Relaxed point defects in NdZnPO (R-3m)

Each is one defect in a periodic cell, named by the atoms that it adds and removes. Nearby atoms may have rearranged, and its site needn't be the most stable one. Unless it was free, the lattice is the bulk crystal's, which may come from another functional.

One interstitial P atom (Nd14O14P15Zn14, charge +2, atomic moments summing to 0.5 μB), relaxed in r2SCAN:
57
Lattice="-9.9466 -3.4456 0 -7.9573 6.8912 0 -1.9893 -1.1485 -10.3764" pbc="T T T"
Zn -9.7 3.641 -9.553
Zn -9.955 -3.402 -9.482
Zn -11.952 -0.234 -9.546
Zn -15.919 -0.011 -9.516
Zn -4.005 0.04 -9.545
Zn -7.922 0.077 -9.538
Zn -14.202 3.629 -9.535
P -11.92 2.384 -9.443
P -13.899 1.238 -8.764
P -10.007 1.246 -8.755
P -11.957 -2.366 -8.711
P -8.072 -2.162 -8.711
P -17.792 1.227 -8.72
P -5.955 1.166 -8.743
P -11.962 4.562 -8.73
Nd -13.927 -1.131 -6.651
Nd -9.971 -1.112 -6.628
Nd -5.998 -1.101 -6.642
Nd -15.909 2.359 -6.627
Nd -7.943 2.357 -6.635
Nd -9.934 5.767 -6.624
Nd -11.937 2.335 -6.508
O -15.895 0.05 -6.056
O -3.981 0.009 -6.063
O -7.985 0.06 -6.059
O -9.95 -3.404 -6.039
O -11.954 0.037 -6.032
O -13.92 3.494 -6.026
O -9.939 3.474 -6.019
O -13.927 -1.127 -4.296
O -9.953 -1.109 -4.281
O -5.991 -1.092 -4.29
O -15.912 2.345 -4.283
O -7.95 2.354 -4.276
O -9.947 5.772 -4.269
O -11.93 2.34 -4.184
Nd -9.94 -3.404 -3.683
Nd -11.945 0.015 -3.661
Nd -7.969 0.048 -3.692
Nd -3.991 0.034 -3.697
Nd -13.94 3.504 -3.662
Nd -5.948 3.487 -3.693
Nd -9.934 3.486 -3.648
P -7.96 -2.262 -1.609
P -13.916 1.167 -1.607
P -9.944 1.15 -1.585
P -5.958 1.194 -1.62
P -2 1.187 -1.612
P -11.978 4.655 -1.587
P -7.917 4.653 -1.595
Zn -9.94 -1.161 -0.955
Zn -6.028 -1.067 -0.957
Zn -11.949 2.336 -0.981
Zn -7.934 2.329 -0.997
Zn -15.844 2.365 -0.958
Zn -9.949 5.797 -1.029
Zn -3.977 2.335 -0.921

One interstitial Nd atom (Nd15O14P14Zn14, charge +3), loosely relaxed in r2SCAN:
57
Lattice="-9.9466 -3.4456 0 -7.9573 6.8912 0 -1.9893 -1.1485 -10.3764" pbc="T T T"
Zn -11.875 0.008 -9.481
Zn -7.997 0.04 -9.487
Zn -3.982 0.003 -9.487
Zn -9.97 3.387 -9.489
Zn -10.212 -3.319 -9.329
Zn -15.899 -0.288 -9.317
Zn -13.69 3.603 -9.306
P -7.972 -2.25 -8.815
P -17.933 1.125 -8.812
P -13.875 1.151 -8.803
P -9.944 1.153 -8.752
P -12.057 -2.213 -8.705
P -5.976 1.011 -8.71
P -11.805 4.661 -8.715
Nd -9.95 -1.129 -6.666
Nd -11.906 2.289 -6.663
Nd -7.968 2.281 -6.683
Nd -13.931 -1.148 -6.638
Nd -5.947 -1.139 -6.641
Nd -15.93 2.304 -6.614
Nd -9.953 5.742 -6.643
O -9.941 -3.443 -6.09
O -11.937 0.005 -6.065
O -7.945 -0.015 -6.083
O -13.928 3.427 -6.105
O -9.936 3.438 -6.078
O -5.982 3.467 -6.098
O -3.973 0.009 -6.042
O -9.946 -1.156 -4.313
O -5.952 -1.171 -4.281
O -13.933 -1.13 -4.298
O -15.91 2.313 -4.279
O -11.942 2.295 -4.292
O -7.958 2.287 -4.338
O -9.958 5.75 -4.305
Nd -13.911 3.438 -3.77
Nd -9.974 -3.442 -3.72
Nd -11.926 -0.017 -3.713
Nd -7.952 -0.002 -3.746
Nd -3.968 0.02 -3.699
Nd -9.937 3.443 -3.742
Nd -5.987 3.435 -3.737
P -9.821 1.064 -1.669
P -5.965 1.283 -1.668
P -8.086 4.528 -1.669
P -8.009 -2.295 -1.579
P -13.903 1.096 -1.563
P -1.99 1.147 -1.624
P -11.904 4.619 -1.575
Zn -5.977 -0.867 -1.083
Zn -16.148 2.145 -1.084
Zn -11.665 2.173 -1.051
Zn -10.007 -1.151 -0.888
Zn -3.943 2.247 -0.89
Zn -7.953 2.3 -0.886
Zn -9.921 5.8 -0.893
Nd -13.925 3.446 0

One interstitial Nd atom (Nd15O14P14Zn14, charge +2, atomic moments summing to 0.5 μB), loosely relaxed in r2SCAN:
57
Lattice="-9.9466 -3.4456 0 -7.9573 6.8912 0 -1.9893 -1.1485 -10.3764" pbc="T T T"
Zn -11.87 0.022 -9.48
Zn -7.983 0.032 -9.481
Zn -3.987 0.019 -9.486
Zn -9.972 3.409 -9.49
Zn -10.223 -3.354 -9.339
Zn -15.917 -0.229 -9.286
Zn -13.683 3.572 -9.299
P -7.966 -2.253 -8.804
P -17.974 1.127 -8.776
P -13.85 1.145 -8.771
P -9.928 1.16 -8.76
P -12.047 -2.209 -8.714
P -5.976 1.045 -8.717
P -11.819 4.668 -8.719
Nd -9.939 -1.138 -6.681
Nd -5.956 -1.146 -6.651
Nd -11.913 2.28 -6.672
Nd -7.973 2.29 -6.678
Nd -9.951 5.739 -6.653
Nd -13.922 -1.14 -6.643
Nd -15.925 2.296 -6.63
O -9.939 -3.441 -6.089
O -11.923 0 -6.061
O -7.949 -0.011 -6.08
O -13.924 3.428 -6.095
O -9.947 3.437 -6.072
O -5.978 3.462 -6.094
O -3.979 0.008 -6.05
O -9.958 -1.15 -4.321
O -5.956 -1.165 -4.286
O -13.929 -1.137 -4.301
O -15.912 2.312 -4.289
O -11.943 2.293 -4.294
O -7.953 2.289 -4.331
O -9.945 5.752 -4.311
Nd -13.914 3.447 -3.754
Nd -9.965 -3.43 -3.712
Nd -11.937 -0.009 -3.702
Nd -7.96 -0.01 -3.74
Nd -3.963 0.007 -3.702
Nd -9.94 3.448 -3.731
Nd -5.976 3.442 -3.729
P -9.832 1.062 -1.666
P -5.96 1.249 -1.661
P -8.068 4.522 -1.668
P -8.036 -2.295 -1.608
P -13.909 1.101 -1.574
P -2.009 1.141 -1.621
P -11.867 4.617 -1.605
Zn -5.973 -0.922 -1.09
Zn -16.151 2.17 -1.085
Zn -11.658 2.202 -1.038
Zn -10.015 -1.166 -0.9
Zn -7.945 2.283 -0.893
Zn -3.953 2.263 -0.894
Zn -9.917 5.78 -0.894
Nd -13.926 3.445 -0.001

O in place of one Nd atom (Nd13O15P14Zn14, charge -1), loosely relaxed in r2SCAN:
56
Lattice="-9.9466 -3.4456 0 -7.9573 6.8912 0 -1.9893 -1.1485 -10.3764" pbc="T T T"
Zn -9.767 -3.3 -9.664
Zn -15.579 -0.205 -9.585
Zn -11.921 0.371 -9.595
Zn -7.96 -0.022 -9.532
Zn -13.913 3.459 -9.539
Zn -4.021 -0.035 -9.432
Zn -10.017 3.438 -9.44
P -7.901 -2.278 -8.79
P -9.914 1.131 -8.769
P -6.024 1.143 -8.758
P -11.995 4.565 -8.787
P -13.92 1.147 -8.737
P -11.852 -2.81 -8.491
P -18.311 1.481 -8.531
O -9.549 5.971 -7.878
Nd -5.952 -1.163 -6.65
Nd -13.922 -1.179 -6.632
Nd -9.942 -1.143 -6.642
Nd -15.926 2.312 -6.632
Nd -11.93 2.313 -6.643
Nd -7.974 2.324 -6.633
O -11.945 0.001 -6.06
O -7.949 0.015 -6.068
O -5.962 3.439 -6.064
O -9.592 -3.229 -5.959
O -4.274 0.158 -5.993
O -9.958 3.123 -5.999
O -13.93 3.422 -6.048
O -6.012 -1.202 -4.274
O -13.905 -1.088 -4.253
O -9.985 -1.064 -4.256
O -15.9 2.233 -4.253
O -7.923 2.286 -4.255
O -11.996 2.279 -4.241
O -9.945 5.744 -4.149
Nd -9.99 -3.459 -3.75
Nd -3.946 -0.031 -3.774
Nd -9.951 3.503 -3.775
Nd -11.944 0.003 -3.679
Nd -7.957 -0.013 -3.71
Nd -13.962 3.432 -3.69
Nd -5.981 3.431 -3.686
P -7.985 -2.297 -1.674
P -11.963 4.561 -1.669
P -5.978 1.113 -1.649
P -2.022 1.141 -1.598
P -7.988 4.582 -1.605
P -9.965 1.05 -1.505
P -14.05 1.184 -1.484
Zn -5.941 -1.16 -0.975
Zn -11.965 2.313 -1.011
Zn -7.924 2.315 -0.959
Zn -4.005 2.254 -0.946
Zn -9.991 5.727 -0.91
Zn -9.977 -1.277 -0.757
Zn -16.068 2.375 -0.754

O in place of one Nd atom (Nd13O15P14Zn14, charge -3), loosely relaxed in r2SCAN:
56
Lattice="-9.9466 -3.4456 0 -7.9573 6.8912 0 -1.9893 -1.1485 -10.3764" pbc="T T T"
Zn -10.03 -3.429 -9.478
Zn -16.025 0.048 -9.471
Zn -11.978 0.005 -9.456
Zn -10 3.492 -9.474
Zn -7.992 0.011 -9.445
Zn -13.953 3.468 -9.438
Zn -3.979 -0.015 -9.334
P -11.962 -2.259 -8.76
P -8.008 -2.283 -8.805
P -18 1.208 -8.835
P -13.979 1.165 -8.784
P -9.98 1.189 -8.806
P -6.002 1.178 -8.786
P -11.979 4.597 -8.758
O -8.097 4.688 -7.188
Nd -13.918 -1.18 -6.672
Nd -9.969 -1.075 -6.679
Nd -6.007 -1.134 -6.671
Nd -11.987 2.315 -6.676
Nd -7.968 2.376 -6.651
Nd -15.989 2.296 -6.642
O -11.98 0.034 -6.055
O -7.979 0.014 -6.055
O -4.307 0.157 -5.999
O -5.879 3.416 -6.028
O -13.954 3.47 -6.049
O -9.556 -3.116 -5.946
O -10.013 2.961 -5.95
O -6.045 -1.168 -4.275
O -13.882 -1.118 -4.257
O -10.011 -1.025 -4.265
O -12.065 2.32 -4.258
O -7.907 2.322 -4.273
O -15.943 2.243 -4.229
O -9.973 5.757 -4.175
Nd -10.041 -3.408 -3.786
Nd -3.974 -0.013 -3.765
Nd -9.985 3.489 -3.775
Nd -11.963 0.05 -3.672
Nd -7.993 0.029 -3.705
Nd -5.947 3.401 -3.697
Nd -13.975 3.476 -3.708
P -8.028 -2.259 -1.635
P -5.996 1.138 -1.627
P -13.964 1.164 -1.58
P -9.979 1.196 -1.638
P -2.026 1.172 -1.607
P -11.984 4.604 -1.647
P -8.019 4.603 -1.625
Zn -15.982 2.329 -1.366
Zn -5.994 -1.153 -0.903
Zn -10.025 -1.094 -0.867
Zn -11.959 2.346 -0.892
Zn -7.97 2.318 -0.903
Zn -4.004 2.284 -0.886
Zn -10.012 5.781 -0.881

O in place of one Nd atom (Nd13O15P14Zn14, charge -5), loosely relaxed in r2SCAN:
56
Lattice="-9.9466 -3.4456 0 -7.9573 6.8912 0 -1.9893 -1.1485 -10.3764" pbc="T T T"
Zn -15.977 0.022 -9.511
Zn -11.98 0.008 -9.545
Zn -8.001 0.021 -9.511
Zn -13.948 3.476 -9.518
Zn -10.016 -3.446 -9.403
Zn -3.992 0.013 -9.434
Zn -9.996 3.511 -9.372
P -9.99 1.19 -8.856
P -7.997 -2.276 -8.84
P -11.962 -2.25 -8.817
P -17.931 1.17 -8.789
P -13.975 1.171 -8.836
P -6.017 1.178 -8.82
P -11.994 4.628 -8.784
Nd -13.892 -1.204 -6.723
Nd -6.036 -1.135 -6.713
Nd -9.969 -1.039 -6.732
Nd -12.036 2.308 -6.732
Nd -16.058 2.249 -6.617
Nd -7.943 2.466 -6.603
O -15.747 -0.057 -6.153
O -9.63 -3.121 -6.104
O -11.984 0.036 -6.112
O -7.99 0.029 -6.129
O -10.043 2.978 -6.109
O -13.98 3.469 -6.118
O -4.348 0.16 -6.036
O -7.916 4.556 -5.059
O -6.064 -1.178 -4.322
O -13.912 -1.077 -4.314
O -10.053 -1.073 -4.338
O -7.894 2.091 -4.259
O -12.023 2.318 -4.34
O -15.757 2.367 -4.261
O -10.171 5.861 -4.155
Nd -10.052 -3.627 -3.951
Nd -9.827 3.601 -3.958
Nd -4.088 0.072 -3.771
Nd -6.105 3.535 -3.802
Nd -8.042 -0.085 -3.731
Nd -11.978 0.056 -3.731
Nd -13.905 3.478 -3.709
P -13.958 1.157 -1.652
P -9.986 1.202 -1.706
P -11.964 4.621 -1.658
P -8.023 -2.307 -1.636
P -6.016 1.166 -1.646
P -2.015 1.179 -1.638
P -7.987 4.629 -1.603
Zn -6.025 -1.147 -0.951
Zn -11.969 2.336 -0.97
Zn -8 2.343 -0.965
Zn -3.994 2.306 -0.953
Zn -9.984 -1.098 -0.943
Zn -15.939 2.314 -0.906
Zn -9.981 5.785 -0.944

O in place of one Nd atom (Nd13O15P14Zn14, charge -2, atomic moments summing to 0.5 μB), loosely relaxed in r2SCAN:
56
Lattice="-9.9466 -3.4456 0 -7.9573 6.8912 0 -1.9893 -1.1485 -10.3764" pbc="T T T"
Zn -9.782 -3.331 -9.645
Zn -15.891 -0.007 -9.485
Zn -11.935 0.028 -9.508
Zn -7.956 -0.004 -9.494
Zn -13.897 3.428 -9.523
Zn -4.014 -0.009 -9.412
Zn -10.008 3.446 -9.431
P -7.895 -2.288 -8.805
P -13.934 1.106 -8.777
P -9.954 1.117 -8.796
P -6.023 1.189 -8.777
P -11.999 4.575 -8.793
P -11.852 -2.752 -8.506
P -18.287 1.45 -8.53
O -1.558 -0.887 -7.859
Nd -13.907 -1.18 -6.663
Nd -5.963 -1.156 -6.662
Nd -9.945 -1.137 -6.661
Nd -15.921 2.298 -6.659
Nd -11.93 2.311 -6.667
Nd -7.966 2.326 -6.667
O -11.942 0.011 -6.063
O -7.952 0.018 -6.075
O -13.93 3.422 -6.061
O -5.95 3.431 -6.061
O -9.552 -3.209 -5.957
O -4.294 0.163 -5.995
O -9.955 3.101 -6.006
O -6.017 -1.206 -4.278
O -13.882 -1.102 -4.265
O -9.98 -1.061 -4.268
O -15.897 2.221 -4.267
O -12 2.287 -4.262
O -7.916 2.299 -4.27
O -9.935 5.749 -4.153
Nd -9.972 -3.451 -3.756
Nd -3.949 -0.031 -3.773
Nd -9.959 3.494 -3.781
Nd -11.935 0.015 -3.677
Nd -7.956 0.001 -3.711
Nd -13.959 3.424 -3.69
Nd -5.955 3.421 -3.682
P -7.987 -2.298 -1.665
P -11.957 4.554 -1.671
P -9.959 1.084 -1.55
P -5.966 1.127 -1.637
P -2.004 1.149 -1.597
P -7.976 4.583 -1.61
P -14.009 1.177 -1.523
Zn -5.935 -1.154 -0.973
Zn -11.946 2.294 -0.94
Zn -7.955 2.307 -0.932
Zn -3.977 2.291 -0.91
Zn -9.985 5.732 -0.916
Zn -16.025 2.346 -0.753
Zn -9.973 -1.223 -0.744

O in place of one Zn atom (Nd14O15P14Zn13, charge -2), loosely relaxed in r2SCAN:
56
Lattice="-9.9466 -3.4456 0 -7.9573 6.8912 0 -1.9893 -1.1485 -10.3764" pbc="T T T"
Zn -4.031 -0.093 -9.576
Zn -13.879 3.53 -9.566
Zn -10.012 -3.411 -9.422
Zn -15.936 0.019 -9.427
Zn -11.985 0.035 -9.421
Zn -7.986 0.019 -9.417
Zn -10.168 3.568 -9.369
P -12.015 -2.267 -8.757
P -5.996 1.175 -8.752
P -7.994 -2.277 -8.749
P -17.949 1.177 -8.699
P -13.962 1.212 -8.745
P -9.989 1.189 -8.694
P -12.042 4.655 -8.599
Nd -9.994 -1.11 -6.671
Nd -6.001 -1.133 -6.655
Nd -11.994 2.338 -6.656
Nd -7.995 2.322 -6.652
Nd -10.042 5.782 -6.703
Nd -13.991 -1.102 -6.645
Nd -15.961 2.333 -6.647
O -9.991 -3.409 -6.057
O -11.989 0.004 -6.049
O -8 0.024 -6.049
O -4.063 0.079 -6.041
O -13.98 3.464 -6.024
O -9.971 3.458 -6.048
O -6.031 3.485 -6.03
O -10.071 5.804 -4.398
O -14.001 -1.088 -4.273
O -9.982 -1.093 -4.307
O -6.012 -1.131 -4.288
O -15.944 2.333 -4.269
O -11.995 2.304 -4.302
O -7.99 2.285 -4.275
Nd -10.041 -3.438 -3.699
Nd -11.978 0.004 -3.66
Nd -7.992 0.009 -3.675
Nd -9.994 3.51 -3.693
Nd -4.009 0.028 -3.641
Nd -13.949 3.465 -3.64
Nd -6.06 3.502 -3.608
O -8.282 4.784 -2.699
P -8.016 -2.314 -1.583
P -13.853 1.145 -1.583
P -5.94 1.056 -1.585
P -2.01 1.141 -1.633
P -9.922 1.167 -1.595
P -11.92 4.591 -1.623
P -7.613 4.37 -1.228
Zn -5.954 -1.229 -0.931
Zn -10.035 -1.131 -0.94
Zn -11.907 2.341 -0.943
Zn -3.96 2.286 -0.937
Zn -7.899 2.114 -0.836
Zn -15.76 2.339 -0.83

O in place of one Zn atom (Nd14O15P14Zn13, charge -4), loosely relaxed in r2SCAN:
56
Lattice="-9.9466 -3.4456 0 -7.9573 6.8912 0 -1.9893 -1.1485 -10.3764" pbc="T T T"
Zn -4.01 -0.116 -9.581
Zn -13.859 3.496 -9.579
Zn -10.056 3.48 -9.586
Zn -9.962 -3.433 -9.433
Zn -15.885 -0.015 -9.422
Zn -11.922 0.043 -9.422
Zn -7.957 -0.022 -9.418
P -11.96 -2.262 -8.742
P -7.954 -2.303 -8.713
P -17.884 1.137 -8.743
P -5.97 1.141 -8.721
P -13.918 1.169 -8.706
P -9.933 1.163 -8.709
P -11.967 4.579 -8.698
Nd -9.977 5.736 -6.932
Nd -13.924 -1.16 -6.61
Nd -9.943 -1.167 -6.614
Nd -5.944 -1.149 -6.625
Nd -15.935 2.308 -6.61
Nd -11.921 2.328 -6.617
Nd -7.97 2.302 -6.62
O -9.887 -3.409 -6.07
O -4.064 0.048 -6.074
O -9.926 3.371 -6.067
O -11.924 0.009 -6.03
O -7.958 -0.001 -6.022
O -13.95 3.438 -6.02
O -5.963 3.432 -6.033
O -9.983 5.765 -4.813
O -5.986 -1.171 -4.263
O -13.868 -1.143 -4.258
O -9.956 -1.123 -4.257
O -15.948 2.245 -4.253
O -7.929 2.292 -4.26
O -11.961 2.356 -4.262
Nd -7.956 -0.004 -3.653
Nd -11.913 0.043 -3.625
Nd -13.972 3.445 -3.615
Nd -5.938 3.403 -3.613
Nd -9.94 3.659 -3.556
Nd -10.152 -3.582 -3.546
Nd -3.775 -0.13 -3.545
O -9.913 5.692 -2.549
P -8.099 -2.294 -1.57
P -11.957 -2.031 -1.567
P -5.91 1.019 -1.581
P -13.898 1.151 -1.57
P -9.872 1.254 -1.575
P -7.681 4.44 -1.551
P -12.184 4.454 -1.56
Zn -6.075 -1.248 -0.883
Zn -10 -1.01 -0.903
Zn -7.801 2.247 -0.883
Zn -15.842 2.305 -0.894
Zn -11.929 2.259 -0.884
Zn -4.021 2.335 -0.89

P in place of one Nd atom (Nd13O14P15Zn14, charge -2), loosely relaxed in r2SCAN:
56
Lattice="-9.9466 -3.4456 0 -7.9573 6.8912 0 -1.9893 -1.1485 -10.3764" pbc="T T T"
Zn -15.919 0 -9.481
Zn -11.932 0.004 -9.488
Zn -13.924 3.461 -9.494
Zn -7.95 0.011 -9.447
Zn -3.922 -0.012 -9.411
Zn -9.944 3.506 -9.365
Zn -9.994 -3.472 -9.333
P -11.929 -2.252 -8.79
P -7.954 -2.285 -8.807
P -17.879 1.136 -8.786
P -5.928 1.138 -8.774
P -13.915 1.173 -8.812
P -9.942 1.186 -8.82
P -11.96 4.603 -8.826
Nd -5.913 -1.218 -6.666
Nd -13.871 -1.098 -6.704
Nd -9.941 -1.119 -6.693
Nd -15.967 2.305 -6.695
Nd -7.895 2.277 -6.688
Nd -11.923 2.418 -6.662
O -15.865 0 -6.079
O -11.949 0.045 -6.088
O -7.924 -0.013 -6.088
O -14.012 3.429 -6.086
O -9.652 -3.231 -6.009
O -3.877 0.068 -6.024
O -9.865 3.007 -5.977
P -10.799 5.557 -6.044
O -10.021 5.805 -4.47
O -13.934 -1.152 -4.32
O -9.973 -1.064 -4.303
O -6.006 -1.113 -4.302
O -15.91 2.267 -4.291
O -12.013 2.269 -4.279
O -7.872 2.285 -4.281
Nd -9.92 -3.399 -3.793
Nd -9.981 3.392 -3.763
Nd -11.963 0.002 -3.71
Nd -7.978 0.018 -3.71
Nd -13.939 3.463 -3.718
Nd -5.961 3.459 -3.693
Nd -4.051 0.026 -3.596
P -1.986 1.141 -1.65
P -9.953 1.172 -1.677
P -11.958 4.59 -1.679
P -7.978 4.622 -1.683
P -7.983 -2.3 -1.644
P -13.927 1.136 -1.641
P -5.985 1.154 -1.603
Zn -6.003 -1.165 -0.908
Zn -9.944 -1.118 -0.891
Zn -15.923 2.3 -0.891
Zn -11.944 2.296 -0.938
Zn -3.953 2.291 -0.906
Zn -7.98 2.361 -0.928
Zn -9.957 5.738 -0.924

P in place of one Nd atom (Nd13O14P15Zn14, charge -4), loosely relaxed in r2SCAN:
56
Lattice="-9.9466 -3.4456 0 -7.9573 6.8912 0 -1.9893 -1.1485 -10.3764" pbc="T T T"
Zn -10.008 -3.537 -9.491
Zn -7.978 -0.053 -9.518
Zn -15.965 -0.044 -9.488
Zn -13.922 3.399 -9.531
Zn -11.938 -0.097 -9.356
Zn -3.99 -0.067 -9.405
Zn -9.998 3.467 -9.402
P -8.021 -2.356 -8.891
P -6 1.105 -8.872
P -17.907 1.106 -8.798
P -13.962 1.099 -8.786
P -9.938 1.121 -8.797
P -12.012 4.565 -8.774
P -11.921 -2.471 -8.594
Nd -13.916 -1.211 -6.688
Nd -9.947 -1.097 -6.652
Nd -15.961 2.338 -6.694
Nd -11.877 2.319 -6.701
Nd -7.911 2.331 -6.682
P -11.664 -3.421 -6.566
Nd -6.242 -1.298 -6.64
O -11.965 0.096 -6.081
O -8.003 0.132 -6.092
O -13.886 3.263 -6.113
O -5.945 3.462 -6.08
O -4.882 0.337 -5.966
O -9.904 3.123 -6.006
O -8.382 -2.528 -5.612
O -5.988 -1.307 -4.25
O -13.878 -1.118 -4.288
O -16.043 2.111 -4.298
O -11.978 2.325 -4.275
O -7.92 2.253 -4.262
O -10.032 -0.979 -4.222
O -9.906 5.677 -4.085
Nd -3.942 -0.05 -3.955
Nd -9.952 -3.377 -3.928
Nd -7.932 -0.07 -3.774
Nd -14.051 3.359 -3.779
Nd -9.931 3.443 -3.766
Nd -11.993 0.051 -3.72
Nd -5.97 3.35 -3.711
P -7.999 -2.378 -1.656
P -13.943 1.113 -1.669
P -5.959 1.068 -1.688
P -11.98 4.523 -1.685
P -2.004 1.089 -1.626
P -7.97 4.545 -1.604
P -9.947 1.076 -1.5
Zn -9.972 -1.228 -1.152
Zn -5.98 -1.208 -0.988
Zn -9.986 5.679 -0.951
Zn -15.931 2.212 -0.897
Zn -11.961 2.268 -0.917
Zn -7.932 2.269 -0.925
Zn -3.98 2.265 -0.945

P in place of one Nd atom (Nd13O14P15Zn14, charge -6), loosely relaxed in r2SCAN:
56
Lattice="-9.9466 -3.4456 0 -7.9573 6.8912 0 -1.9893 -1.1485 -10.3764" pbc="T T T"
Zn -15.908 0.005 -9.548
Zn -11.957 0.006 -9.479
Zn -7.985 0.028 -9.489
Zn -13.873 3.522 -9.537
Zn -10.019 3.595 -9.481
Zn -3.951 -0.051 -9.409
Zn -10.003 -3.438 -9.34
P -17.87 1.145 -8.97
P -7.988 -2.256 -8.861
P -9.968 1.246 -8.892
P -13.939 1.182 -8.82
P -5.992 1.172 -8.817
P -11.921 -2.242 -8.725
P -11.961 4.608 -8.686
Nd -13.959 -1.214 -6.713
Nd -6.002 -1.218 -6.69
Nd -9.933 -0.806 -6.651
Nd -16.061 2.297 -6.736
Nd -11.928 2.311 -6.694
Nd -7.963 2.376 -6.708
O -15.807 -0.041 -6.109
O -12.13 0.038 -6.124
O -7.833 0.025 -6.114
O -13.945 3.404 -6.095
O -4.336 0.135 -5.985
O -9.061 -2.742 -5.923
P -8.839 4.896 -5.934
O -9.959 1.694 -5.666
O -6.087 -1.185 -4.29
O -13.901 -1.095 -4.288
O -10.124 -1.037 -4.275
O -15.879 2.261 -4.294
O -12.071 2.463 -4.31
O -7.772 2.219 -4.21
Nd -10.031 -3.489 -3.974
Nd -9.871 3.411 -3.857
Nd -8.068 0.006 -3.792
Nd -11.975 0.153 -3.775
Nd -5.978 3.49 -3.757
Nd -4.142 0.067 -3.733
Nd -14.029 3.479 -3.729
O -10.192 5.883 -3.661
P -8.05 -2.264 -1.678
P -13.921 1.15 -1.709
P -9.969 1.19 -1.66
P -7.963 4.633 -1.663
P -6.02 1.166 -1.629
P -12.039 4.573 -1.607
P -2.008 1.262 -1.542
Zn -10.016 5.807 -1.534
Zn -15.893 2.34 -0.982
Zn -7.993 2.373 -0.975
Zn -9.956 -1.088 -0.866
Zn -6.058 -1.146 -0.921
Zn -11.956 2.313 -0.947
Zn -4.013 2.326 -0.933

P in place of one Nd atom (Nd13O14P15Zn14, charge -1, atomic moments summing to 0.5 μB), loosely relaxed in r2SCAN:
56
Lattice="-9.9466 -3.4456 0 -7.9573 6.8912 0 -1.9893 -1.1485 -10.3764" pbc="T T T"
Zn -15.93 0.003 -9.477
Zn -11.938 0.001 -9.485
Zn -13.934 3.452 -9.496
Zn -7.957 0.01 -9.435
Zn -3.931 -0.013 -9.413
Zn -9.955 3.502 -9.365
Zn -10.004 -3.476 -9.331
P -11.938 -2.256 -8.785
P -7.966 -2.291 -8.803
P -17.893 1.138 -8.781
P -5.934 1.141 -8.764
P -13.923 1.165 -8.806
P -9.949 1.181 -8.816
P -11.972 4.599 -8.825
Nd -5.976 -1.202 -6.71
Nd -13.892 -1.086 -6.722
Nd -9.954 -1.131 -6.696
Nd -15.956 2.309 -6.695
Nd -7.922 2.291 -6.692
Nd -11.91 2.36 -6.685
P -2.709 -1.184 -6.102
O -11.964 0.032 -6.085
O -7.931 -0.022 -6.096
O -5.929 3.449 -6.081
O -13.964 3.452 -6.089
O -9.678 -3.253 -5.993
O -3.857 0.014 -6.007
O -9.89 3.066 -5.968
O -10.086 5.76 -4.527
O -13.936 -1.168 -4.332
O -9.971 -1.068 -4.303
O -5.938 -1.109 -4.338
O -15.893 2.277 -4.296
O -11.999 2.296 -4.299
O -7.873 2.268 -4.287
Nd -9.896 -3.396 -3.763
Nd -11.96 0.014 -3.704
Nd -7.958 -0.001 -3.714
Nd -9.942 3.342 -3.73
Nd -13.934 3.46 -3.708
Nd -5.956 3.463 -3.695
Nd -4.071 0.074 -3.517
P -1.983 1.142 -1.65
P -9.951 1.156 -1.672
P -11.957 4.588 -1.674
P -7.981 4.621 -1.691
P -7.98 -2.305 -1.649
P -13.926 1.136 -1.638
P -5.991 1.16 -1.589
Zn -6.003 -1.167 -0.904
Zn -9.937 -1.127 -0.889
Zn -15.925 2.296 -0.889
Zn -11.942 2.293 -0.937
Zn -3.953 2.298 -0.891
Zn -7.988 2.36 -0.917
Zn -9.961 5.735 -0.923

P in place of one Nd atom (Nd13O14P15Zn14, charge -5, atomic moments summing to 0.6 μB), loosely relaxed in r2SCAN:
56
Lattice="-9.9466 -3.4456 0 -7.9573 6.8912 0 -1.9893 -1.1485 -10.3764" pbc="T T T"
Zn -13.894 3.526 -9.551
Zn -15.962 0.04 -9.479
Zn -11.965 0.017 -9.486
Zn -7.992 0.027 -9.492
Zn -10.046 3.588 -9.491
Zn -3.962 -0.049 -9.411
Zn -10.021 -3.419 -9.34
P -7.999 -2.259 -8.869
P -9.97 1.25 -8.89
P -11.949 -2.227 -8.754
P -17.948 1.179 -8.793
P -13.949 1.195 -8.81
P -6.008 1.179 -8.814
P -11.992 4.607 -8.719
Nd -13.958 -1.203 -6.712
Nd -5.98 -1.222 -6.696
Nd -9.937 -0.812 -6.654
Nd -16.006 2.31 -6.71
Nd -11.899 2.332 -6.692
Nd -7.953 2.34 -6.664
P -9.095 4.951 -6.178
O -15.829 -0.022 -6.089
O -12.122 0.045 -6.118
O -7.825 0.017 -6.107
O -13.945 3.393 -6.087
O -4.334 0.148 -5.984
O -9.104 -2.777 -5.944
O -9.952 1.654 -5.628
O -6.065 -1.181 -4.288
O -13.887 -1.099 -4.28
O -10.088 -1.048 -4.266
O -15.905 2.249 -4.294
O -12.066 2.455 -4.298
O -7.777 2.274 -4.227
Nd -9.992 -3.454 -3.973
Nd -9.883 3.384 -3.894
Nd -8.042 0.023 -3.78
Nd -4.083 0.038 -3.752
Nd -11.955 0.135 -3.766
O -10.087 5.804 -3.776
Nd -14.025 3.484 -3.72
Nd -5.935 3.472 -3.724
P -8.043 -2.276 -1.662
P -9.963 1.204 -1.675
P -13.925 1.168 -1.648
P -5.998 1.158 -1.649
P -2.005 1.235 -1.579
P -12.013 4.582 -1.642
P -7.933 4.624 -1.647
Zn -9.978 5.78 -1.537
Zn -7.975 2.354 -0.972
Zn -9.964 -1.085 -0.879
Zn -6.037 -1.146 -0.932
Zn -11.943 2.33 -0.926
Zn -3.997 2.317 -0.918
Zn -15.905 2.35 -0.927
